Relaxed structures from a DFT study of Al substituting for Ru at the coincidence interface of RuAl(110) with Ti(0001)

They can include metastable forms and reference structures, such as a clean host or a free molecule. Learned potentials proposed many of the starting structures, and made any amorphous part.

A periodic cell (Al61Ru59Ti72), relaxed in r2SCAN with the first 38 atoms held:
192
Lattice="8.9482 4.2182 0 -2.9827 12.6547 0 -0.1492 -0.9537 22.2344" pbc="T T T"
Ti 2.856 1.254 19.24
Ti 2.778 13.701 19.25
Ti -0.05 1.439 19.283
Ti -1.22 3.969 19.327
Ti 4.975 8.47 19.323
Ti 6.72 10.925 19.283
Ti 3.974 11.203 19.319
Ti 5.659 13.474 19.33
Ti 6.041 5.853 19.366
Ti 3.259 6.085 19.406
Ti 0.498 6.358 19.377
Ti 2.273 8.807 19.404
Ti -0.477 9.043 19.405
Ti 7.348 3.346 19.546
Ti 4.458 3.516 19.536
Ti 1.592 3.727 19.467
Ti 1.17 11.446 19.471
Ti -1.696 11.624 19.53
Ru 5.856 7.551 21.419
Ru 5.816 11.782 21.43
Ru -0.094 3.385 21.458
Ru 2.894 3.369 21.535
Ru -0.136 7.584 21.454
Ru 2.866 7.565 21.456
Ru -0.166 11.747 21.544
Ru 2.815 11.728 21.479
Ru -0.139 -0.886 21.566
Ru 5.859 3.344 21.566
Al 1.38 1.241 21.705
Al 4.337 1.221 21.696
Al -1.605 5.46 21.748
Al 4.301 13.88 21.736
Al 4.407 5.44 21.793
Al 7.379 5.45 21.752
Al 1.424 5.458 21.792
Al -1.681 9.682 21.786
Al 1.304 9.677 21.804
Al 4.324 9.673 21.759
Ru 0.034 2.196 1.521
Ru 3.003 2.183 1.504
Al 1.53 4.297 1.512
Al 4.503 4.291 1.539
Al 7.476 4.29 1.548
Ru 0.026 6.396 1.539
Ru 6.01 6.402 1.55
Al -1.464 8.505 1.473
Al 1.513 8.51 1.506
Al 4.504 8.511 1.498
Al 7.485 8.513 1.492
Ru 5.988 10.615 1.533
Al -1.5 12.729 1.518
Al 1.509 12.725 1.504
Al 4.473 12.721 1.482
Ru 2.988 14.833 1.515
Ru 5.959 14.825 1.54
Ru 3.022 6.409 1.563
Ru 0 10.615 1.562
Ru 3 10.609 1.552
Ru 0.01 0.067 3.634
Al 1.512 2.183 3.648
Ru 0.028 4.289 3.611
Ru 3.012 4.287 3.631
Ru 5.986 4.282 3.642
Ru 0.024 8.501 3.616
Ru 3.004 8.512 3.627
Ru 5.986 8.511 3.616
Ru -0.015 12.72 3.575
Ru 2.997 12.719 3.609
Ru 6.008 12.713 3.56
Al 4.493 2.175 3.653
Al -1.462 6.389 3.667
Al 1.518 6.398 3.672
Al 4.505 6.4 3.673
Al 7.486 6.398 3.663
Al -1.485 10.609 3.672
Al 1.509 10.613 3.685
Al 4.487 10.613 3.678
Al 4.479 14.828 3.665
Al 1.404 12.723 5.579
Al 4.585 12.722 5.576
Al 1.519 4.291 5.722
Al 4.508 4.277 5.75
Al -1.488 8.499 5.713
Al 1.514 8.519 5.738
Al 4.483 8.523 5.731
Al 7.496 8.505 5.709
Al -1.468 12.718 5.727
Ru 0.023 2.174 5.758
Ru 2.999 2.18 5.754
Al 7.471 4.275 5.753
Ru 0.029 6.401 5.774
Ru 3.009 6.405 5.773
Ru 5.987 6.396 5.765
Ru 0.008 10.6 5.778
Ru 5.99 10.609 5.771
Ru 2.999 14.743 5.845
Ru 5.982 14.829 5.768
Ru 2.994 10.711 5.877
Al 2.971 12.742 7.693
Al 1.535 2.182 7.846
Ru 0.045 4.284 7.842
Ru 6.019 8.459 7.825
Ru 5.85 12.709 7.846
Ru 0.066 0.084 7.878
Al 4.412 2.288 7.855
Ru 3 4.33 7.872
Ru 5.999 4.283 7.9
Al -1.49 6.368 7.884
Al 1.508 6.403 7.899
Al 4.503 6.388 7.884
Al 7.504 6.372 7.859
Ru -0.038 8.462 7.864
Ru 2.99 8.498 7.872
Al 1.42 10.491 7.92
Al 4.557 10.497 7.902
Al -1.484 10.598 7.886
Ru 0.128 12.706 7.851
Al 4.566 14.935 7.873
Al 4.574 8.454 9.826
Al 7.538 8.461 9.835
Al 1.559 4.281 9.887
Al 4.505 4.283 9.92
Al 7.483 4.265 9.927
Al -1.555 8.472 9.851
Al 1.482 8.464 9.89
Al -1.476 12.701 9.888
Al 4.46 12.687 9.92
Al 1.392 12.688 9.952
Ru 2.962 14.733 10.01
Ru 0.054 2.175 10.071
Ru 2.997 2.173 10.055
Ru 6.032 6.396 10.105
Ru 5.939 14.788 10.12
Ru 0.008 6.354 10.188
Ru 3.031 6.437 10.176
Ru -0.017 10.556 10.183
Ru 2.995 10.576 10.16
Ru 5.976 10.564 10.16
Ti 4.408 2.032 12.091
Ti 1.515 2.213 12.098
Ti 7.582 6.576 12.111
Ti 4.295 14.506 12.131
Ti 4.723 6.781 12.202
Ti 6.388 9.177 12.218
Ti 3.635 9.441 12.182
Ti 2.671 12.156 12.25
Ti 0.229 4.745 12.274
Ti 1.937 7.028 12.345
Ti -0.785 7.347 12.298
Ti 0.937 9.807 12.334
Ti -1.832 10.044 12.258
Ti 5.429 11.88 12.287
Ti -0.16 12.38 12.33
Ti -0.036 -0.098 12.362
Ti 5.999 4.303 12.381
Ti 3.103 4.522 12.359
Ti 2.897 1.325 14.521
Ti 0.066 1.533 14.539
Ti 5.555 13.488 14.535
Ti 2.756 13.735 14.498
Ti 7.392 3.388 14.639
Ti 4.534 3.608 14.641
Ti 1.687 3.835 14.619
Ti -1.136 4.035 14.584
Ti 6.19 5.955 14.57
Ti 3.379 6.155 14.633
Ti 0.55 6.374 14.647
Ti 5.008 8.486 14.581
Ti 2.226 8.725 14.617
Ti -0.585 8.975 14.585
Ti 6.707 10.84 14.595
Ti 3.885 11.076 14.556
Ti 1.105 11.38 14.633
Ti -1.692 11.596 14.641
Ti 4.34 1.967 16.979
Ti 1.473 2.193 16.992
Ti 7.591 6.619 16.994
Ti 4.806 6.872 17.024
Ti -0.782 7.397 17.022
Ti 6.477 9.257 17.016
Ti 3.681 9.511 16.999
Ti 0.889 9.748 17.043
Ti -1.912 9.955 17.035
Ti 5.335 11.854 16.98
Ti 2.524 12.062 17.016
Ti 4.21 14.404 17.003
Ti -0.128 -0.183 17.096
Ti 5.978 4.264 17.116
Ti 3.149 4.5 17.119
Ti 0.341 4.769 17.077
Ti 2.012 7.138 17.07
Ti -0.29 12.264 17.073

A slab (Al61Ru59Ti72, net moment 19.8 μB), relaxed in r2SCAN with the first 38 atoms held:
192
Lattice="8.9482 4.2182 0 -2.9827 12.6547 0 0 0 32.91" pbc="T T F"
Ti -0.05 1.439 13.501
Ti 7.728 8.187 13.545
Ti 4.975 8.47 13.54
Ti 6.72 10.925 13.5
Ti 3.974 11.203 13.536
Ti 5.659 13.474 13.548
Ti 2.778 13.701 13.467
Ti -0.127 13.909 13.457
Ti 6.041 5.853 13.583
Ti 3.259 6.085 13.623
Ti 0.498 6.358 13.594
Ti 2.273 8.807 13.621
Ti -0.477 9.043 13.622
Ti 1.592 3.727 13.684
Ti 1.17 11.446 13.688
Ti -1.696 11.624 13.747
Ti 4.458 3.516 13.753
Ti 4.365 16.001 13.763
Ru 5.856 7.551 15.637
Ru 5.816 11.782 15.647
Ru -0.094 3.385 15.675
Ru -0.136 7.584 15.672
Ru 2.866 7.565 15.673
Ru 2.815 11.728 15.696
Ru 5.859 3.344 15.783
Ru 2.894 3.369 15.753
Ru -0.166 11.747 15.761
Ru 5.826 15.987 15.783
Al 1.38 1.241 15.922
Al 1.354 13.876 15.913
Al 4.407 5.44 16.011
Al 7.379 5.45 15.969
Al 1.424 5.458 16.01
Al -1.681 9.682 16.003
Al 1.304 9.677 16.021
Al 4.324 9.673 15.977
Al 7.343 9.678 15.965
Al 4.301 13.88 15.953
Ti 1.515 2.214 6.514
Ti 7.644 6.652 6.512
Ti 4.829 6.882 6.53
Ti 2.022 7.127 6.536
Ti -0.787 7.368 6.516
Ti 6.492 9.224 6.527
Ti 3.68 9.456 6.524
Ti 0.88 9.703 6.537
Ti -1.931 9.943 6.522
Ti 5.336 11.82 6.499
Ti 2.508 12.053 6.51
Ti -0.308 12.279 6.54
Ti 4.187 14.401 6.515
Ti 1.355 14.64 6.521
Ti 5.998 4.296 6.556
Ti 3.181 4.543 6.561
Ti 0.364 4.78 6.551
Ti 5.828 16.717 6.557
Ti 6.707 10.845 8.742
Ti 3.887 11.079 8.739
Ti 5.564 13.434 8.745
Ti 2.744 13.665 8.74
Ti 0.077 1.472 8.754
Ti 4.55 3.586 8.815
Ti 1.737 3.805 8.802
Ti 6.203 5.919 8.766
Ti 3.379 6.156 8.787
Ti 0.57 6.391 8.778
Ti 7.866 8.252 8.779
Ti 5.051 8.493 8.782
Ti 2.237 8.731 8.796
Ti -0.574 8.972 8.778
Ti 1.072 11.314 8.78
Ti -1.746 11.54 8.807
Ti -0.087 13.896 8.751
Ti 4.379 16.001 8.816
Ti 1.462 2.2 11.226
Ti 7.579 6.623 11.224
Ti 4.794 6.871 11.242
Ti -0.788 7.393 11.222
Ti 6.478 9.265 11.239
Ti 3.678 9.512 11.232
Ti 5.326 11.851 11.189
Ti 2.501 12.054 11.225
Ti 4.212 14.399 11.231
Ti 1.351 14.635 11.218
Ti 5.974 4.262 11.32
Ti 3.151 4.508 11.322
Ti 0.347 4.779 11.287
Ti 2.005 7.141 11.266
Ti 0.888 9.744 11.263
Ti -1.913 9.948 11.253
Ti -0.304 12.255 11.271
Ti 5.828 16.687 11.3
Al 4.355 7.56 17.95
Al 7.342 7.562 17.948
Ru -0.112 1.242 17.974
Al 1.373 3.343 17.971
Al 4.355 3.337 17.991
Ru -0.126 5.447 17.989
Ru 2.873 5.447 18.013
Ru 5.861 5.454 17.999
Al -1.633 7.554 17.953
Al 1.36 7.557 17.96
Ru -0.149 9.662 18.01
Ru 2.85 9.664 18.001
Ru 5.84 9.665 17.979
Al -1.625 11.776 17.993
Al 1.354 11.771 17.971
Al 4.332 11.77 17.95
Ru -0.127 13.885 17.956
Ru 2.84 13.874 17.963
Ru 5.814 13.876 17.992
Al 4.349 15.992 17.997
Al 1.373 1.231 20.096
Ru -0.127 3.342 20.083
Ru 2.859 3.333 20.092
Ru 5.841 3.338 20.091
Al 1.362 5.446 20.113
Al 4.353 5.447 20.116
Al 7.347 5.449 20.106
Ru -0.135 7.547 20.077
Ru 2.856 7.555 20.075
Ru 5.842 7.556 20.073
Al -1.623 9.662 20.115
Al 1.351 9.66 20.115
Al 4.358 9.663 20.1
Al 7.324 9.665 20.11
Ru -0.126 11.778 20.09
Ru 2.85 11.768 20.083
Ru 5.831 11.774 20.077
Al 1.364 13.882 20.097
Al 4.324 13.88 20.095
Ru 5.84 15.992 20.092
Ru -0.115 1.232 22.211
Al 1.363 3.339 22.193
Al 4.351 3.34 22.195
Ru -0.135 5.442 22.22
Ru 2.847 5.446 22.216
Ru 5.842 5.449 22.208
Al -1.621 7.556 22.197
Al 1.352 7.556 22.193
Al 4.345 7.55 22.183
Al 7.327 7.555 22.188
Ru -0.13 9.662 22.225
Ru 2.869 9.661 22.192
Ru 5.835 9.661 22.225
Al -1.608 11.773 22.202
Al 1.362 11.773 22.204
Al 4.345 11.773 22.192
Ru -0.12 13.889 22.215
Ru 2.855 13.886 22.222
Ru 5.819 13.884 22.191
Al 4.352 15.998 22.194
Al -1.672 9.663 24.233
Al 1.413 9.665 24.235
Al 1.371 1.236 24.327
Ru -0.133 3.339 24.287
Ru 2.862 3.337 24.288
Ru 5.853 3.343 24.288
Al 1.356 5.44 24.33
Al 4.35 5.442 24.304
Al 7.33 5.453 24.302
Ru 2.842 7.544 24.287
Ru 5.824 7.553 24.283
Al 4.309 9.662 24.341
Al 7.309 9.66 24.344
Ru 2.856 11.781 24.294
Ru 5.835 11.765 24.293
Al 1.384 13.888 24.341
Al 4.381 13.885 24.338
Ru 5.851 16.004 24.293
Ru -0.134 7.586 24.365
Ru -0.123 11.744 24.369
Ru -0.163 1.291 26.408
Al 1.364 3.338 26.39
Al 4.398 3.32 26.384
Ru -0.147 5.4 26.423
Ru 2.892 5.385 26.409
Ru 5.839 5.446 26.398
Al -1.701 7.421 26.395
Al 1.424 7.416 26.392
Al 4.294 7.542 26.374
Al 7.277 7.573 26.381
Ru 5.746 9.626 26.428
Ru 2.665 9.659 26.435
Al 4.346 11.774 26.38
Al -1.681 11.913 26.399
Al 1.445 11.907 26.399
Ru -0.109 13.929 26.42
Ru 2.945 13.92 26.427
Ru 6.027 13.886 26.435
Al 4.399 16.005 26.381
Al -0.129 9.665 26.512

A slab (Al61Ru59Ti72, net moment 22.5 μB), relaxed in r2SCAN with the first 38 atoms held:
192
Lattice="8.9482 4.2182 0 -2.9827 12.6547 0 0 0 32.91" pbc="T T F"
Ti -0.05 1.439 13.501
Ti 7.728 8.187 13.545
Ti 4.975 8.47 13.54
Ti 6.72 10.925 13.5
Ti 3.974 11.203 13.536
Ti 5.659 13.474 13.548
Ti 2.778 13.701 13.467
Ti -0.127 13.909 13.457
Ti 6.041 5.853 13.583
Ti 3.259 6.085 13.623
Ti 0.498 6.358 13.594
Ti 2.273 8.807 13.621
Ti -0.477 9.043 13.622
Ti 1.592 3.727 13.684
Ti 1.17 11.446 13.688
Ti -1.696 11.624 13.747
Ti 4.458 3.516 13.753
Ti 4.365 16.001 13.763
Ru 5.856 7.551 15.637
Ru 5.816 11.782 15.647
Ru -0.094 3.385 15.675
Ru -0.136 7.584 15.672
Ru 2.866 7.565 15.673
Ru 2.815 11.728 15.696
Ru 5.859 3.344 15.783
Ru 2.894 3.369 15.753
Ru -0.166 11.747 15.761
Ru 5.826 15.987 15.783
Al 1.38 1.241 15.922
Al 1.354 13.876 15.913
Al 4.407 5.44 16.011
Al 7.379 5.45 15.969
Al 1.424 5.458 16.01
Al -1.681 9.682 16.003
Al 1.304 9.677 16.021
Al 4.324 9.673 15.977
Al 7.343 9.678 15.965
Al 4.301 13.88 15.953
Ti 1.522 2.209 6.514
Ti 7.651 6.647 6.512
Ti 4.836 6.877 6.53
Ti 2.029 7.122 6.536
Ti -0.78 7.363 6.516
Ti 6.5 9.219 6.527
Ti 3.687 9.451 6.525
Ti 0.887 9.698 6.537
Ti -1.924 9.938 6.522
Ti 5.343 11.816 6.5
Ti 2.515 12.048 6.511
Ti -0.301 12.274 6.541
Ti 4.194 14.396 6.515
Ti 1.362 14.635 6.521
Ti 6.005 4.292 6.557
Ti 3.189 4.538 6.561
Ti 0.372 4.775 6.551
Ti 5.836 16.712 6.558
Ti 6.714 10.841 8.742
Ti 3.893 11.075 8.739
Ti 5.57 13.43 8.745
Ti 2.75 13.661 8.74
Ti 0.082 1.468 8.754
Ti 4.557 3.582 8.816
Ti 1.744 3.801 8.803
Ti 6.209 5.915 8.766
Ti 3.386 6.153 8.787
Ti 0.577 6.387 8.778
Ti 7.872 8.248 8.78
Ti 5.058 8.489 8.782
Ti 2.243 8.727 8.797
Ti -0.568 8.968 8.778
Ti 1.079 11.31 8.781
Ti -1.74 11.537 8.808
Ti -0.081 13.892 8.751
Ti 4.385 15.996 8.817
Ti 1.464 2.197 11.225
Ti 7.581 6.621 11.224
Ti 4.797 6.868 11.242
Ti -0.784 7.39 11.222
Ti 6.482 9.262 11.24
Ti 3.681 9.509 11.232
Ti 5.33 11.847 11.189
Ti 2.504 12.051 11.226
Ti 4.214 14.396 11.231
Ti 1.354 14.632 11.217
Ti 5.977 4.259 11.321
Ti 3.154 4.505 11.323
Ti 0.351 4.776 11.288
Ti 2.007 7.137 11.266
Ti 0.891 9.741 11.263
Ti -1.911 9.945 11.253
Ti -0.301 12.251 11.272
Ti 5.831 16.683 11.302
Ru -0.114 1.236 17.972
Al 1.36 3.343 17.953
Al 4.36 3.337 17.987
Ru -0.125 5.45 17.988
Ru 2.873 5.451 18.012
Ru 5.861 5.457 17.998
Al -1.636 7.552 17.957
Al 1.365 7.559 17.963
Al 4.356 7.561 17.957
Al 7.342 7.562 17.955
Ru -0.149 9.66 18.011
Ru 2.851 9.67 18.004
Ru 5.839 9.659 17.984
Al -1.615 11.776 17.981
Al 1.354 11.773 17.979
Al 4.331 11.768 17.957
Ru -0.126 13.887 17.956
Ru 2.841 13.871 17.966
Ru 5.813 13.873 17.992
Al 4.343 15.991 17.995
Al 1.369 1.228 20.094
Ru -0.124 3.339 20.086
Ru 2.834 3.34 20.058
Ru 5.838 3.335 20.091
Al 4.365 5.445 20.123
Al 7.335 5.443 20.114
Al 1.361 5.454 20.11
Ru -0.133 7.554 20.079
Ru 2.86 7.557 20.082
Ru 5.844 7.556 20.084
Al -1.631 9.657 20.114
Al 1.359 9.663 20.112
Al 4.347 9.663 20.104
Al 7.33 9.664 20.103
Ru -0.13 11.772 20.096
Ru 2.85 11.775 20.093
Ru 5.828 11.77 20.082
Al 1.363 13.886 20.102
Al 4.327 13.884 20.112
Ru 5.857 15.989 20.064
Al 4.279 3.336 22.117
Al 4.411 15.993 22.119
Ru -0.122 1.237 22.208
Al 1.383 3.339 22.209
Ru -0.127 5.446 22.215
Ru 2.854 5.455 22.211
Al 4.351 7.549 22.2
Al 7.328 7.548 22.2
Al -1.621 7.554 22.192
Al 1.361 7.557 22.191
Ru -0.133 9.665 22.217
Ru 2.854 9.664 22.205
Ru 5.838 9.664 22.203
Al -1.641 11.772 22.213
Al 1.366 11.781 22.204
Al 4.342 11.78 22.203
Ru -0.132 13.876 22.207
Ru 5.833 13.874 22.211
Ru 5.84 5.392 22.271
Ru 2.851 13.938 22.267
Al 1.363 1.229 24.312
Ru 2.945 3.34 24.322
Ru -0.104 3.376 24.303
Al 1.381 5.46 24.318
Al 4.252 5.545 24.316
Al 7.423 5.545 24.31
Ru 5.839 7.548 24.306
Ru -0.13 7.555 24.297
Ru 2.837 7.604 24.314
Al 7.328 9.65 24.305
Al -1.64 9.652 24.317
Al 1.361 9.679 24.306
Al 4.347 9.664 24.292
Ru -0.152 11.737 24.303
Ru 5.853 11.726 24.316
Ru 2.852 11.78 24.308
Al 1.271 13.785 24.309
Al 4.437 13.785 24.315
Ru 5.746 15.991 24.323
Al 5.837 3.338 24.45
Ru 5.836 5.195 26.266
Ru 2.855 14.135 26.267
Ru -0.089 1.243 26.427
Al 1.361 3.346 26.394
Ru -0.171 5.421 26.408
Ru 2.796 5.472 26.439
Al 4.39 7.47 26.389
Al 7.283 7.484 26.386
Al -1.586 7.56 26.401
Al 1.328 7.553 26.399
Ru -0.086 9.691 26.408
Ru 2.888 9.651 26.409
Ru 5.804 9.677 26.41
Al -1.617 11.766 26.396
Al 1.408 11.845 26.387
Al 4.302 11.86 26.391
Ru -0.166 13.869 26.426
Ru 5.894 13.858 26.438
Al 4.135 3.343 26.646
Al 4.556 15.987 26.648
